Relaxed crystal structures

Rb2SnSb2Se6 (P-3), relaxed in r2SCAN+rVV10:
{"group": "P-3", "cell": {"a": 7.224, "c": 7.767}, "sites": [["Rb", "2d", "1/3", "2/3", 0.4255], ["Sn", "1a", 0, 0, 0], ["Sb", "2d", "1/3", "2/3", 0.9599], ["Se", "6g", 0.0909, 0.3274, 0.7819]]}

La2ThSnSe3 (Cc), relaxed in r2SCAN+rVV10:
{"group": "Cc", "cell": {"a": 9.158, "b": 13.11, "c": 7.86, "beta": 125.43}, "sites": [["La", "4a", 0.9375, 0.813, 0.375], ["La", "4a", 0.7487, 0.1276, 0.2502], ["Th", "4a", 0.3068, 0.9356, 0.1254], ["Sn", "4a", 0.5716, 0.9227, -0.0013], ["Se", "4a", 0.0055, 0.0024, 0.1544], ["Se", "4a", 0.5954, 0.7493, 0.3515], ["Se", "4a", 0.8207, 0.3308, 0.4936]]}

La3SnSe3 (C2), relaxed in r2SCAN+rVV10:
{"group": "C2", "cell": {"a": 13.367, "b": 9.328, "c": 9.401, "beta": 137.91}, "sites": [["La", "2a", 0, 0, 0], ["La", "2b", 0, 0.7598, 0.5], ["La", "4c", 0.2511, 0.1235, 0.8703], ["La", "4c", 0.6338, 0.8727, 0.368], ["Sn", "4c", 0.353, 0.9531, 0.2865], ["Se", "4c", 0.9286, 0.0515, 0.6074], ["Se", "4c", 0.329, 0.8007, 0.9076], ["Se", "4c", 0.928, 0.7051, 0.7506]]}

Ac3SnSe3 (C2), relaxed in r2SCAN+rVV10:
{"group": "C2", "cell": {"a": 13.834, "b": 9.648, "c": 9.732, "beta": 138.09}, "sites": [["Ac", "2a", 0, 0, 0], ["Ac", "2b", 0, 0.7593, 0.5], ["Ac", "4c", 0.2502, 0.1255, 0.8704], ["Ac", "4c", 0.6327, 0.8739, 0.3683], ["Sn", "4c", 0.3546, 0.954, 0.2885], ["Se", "4c", 0.9284, 0.0509, 0.6069], ["Se", "4c", 0.3297, 0.8021, 0.9069], ["Se", "4c", 0.9268, 0.7062, 0.7505]]}

Ac2ThSnSe3 (Cc), relaxed in r2SCAN+rVV10:
{"group": "Cc", "cell": {"a": 9.355, "b": 13.465, "c": 8.015, "beta": 125.3}, "sites": [["Ac", "4a", 0.9375, 0.8134, 0.375], ["Ac", "4a", 0.7514, 0.1266, 0.2529], ["Th", "4a", 0.3111, 0.937, 0.1276], ["Sn", "4a", 0.5648, 0.9235, -0.0035], ["Se", "4a", 0.0154, 0.002, 0.1604], ["Se", "4a", 0.6006, 0.7452, 0.3584], ["Se", "4a", 0.8219, 0.3328, 0.4893]]}

La3SnSe3 (C2), relaxed in r2SCAN:
{"group": "C2", "cell": {"a": 13.452, "b": 9.39, "c": 9.467, "beta": 138.08}, "sites": [["La", "2a", 0, 0, 0], ["La", "2b", 0, 0.7587, 0.5], ["La", "4c", 0.2509, 0.1238, 0.8699], ["La", "4c", 0.6335, 0.873, 0.3681], ["Sn", "4c", 0.3529, 0.9527, 0.2867], ["Se", "4c", 0.9294, 0.0522, 0.6091], ["Se", "4c", 0.3285, 0.8029, 0.9055], ["Se", "4c", 0.9287, 0.7054, 0.7507]]}

La3SnSe3 (I4/mmm), relaxed in r2SCAN+rVV10:
{"group": "I4/mmm", "cell": {"a": 4.266, "c": 43.847}, "sites": [["Sn", "4c", 0, 0.5, 0], ["La", "4e", 0, 0, 0.0613], ["Se", "4e", 0, 0, 0.1442], ["La", "4e", 0, 0, 0.2168], ["Se", "4e", 0, 0, 0.2858], ["La", "4e", 0, 0, 0.3548], ["Se", "4e", 0, 0, 0.4209]]}
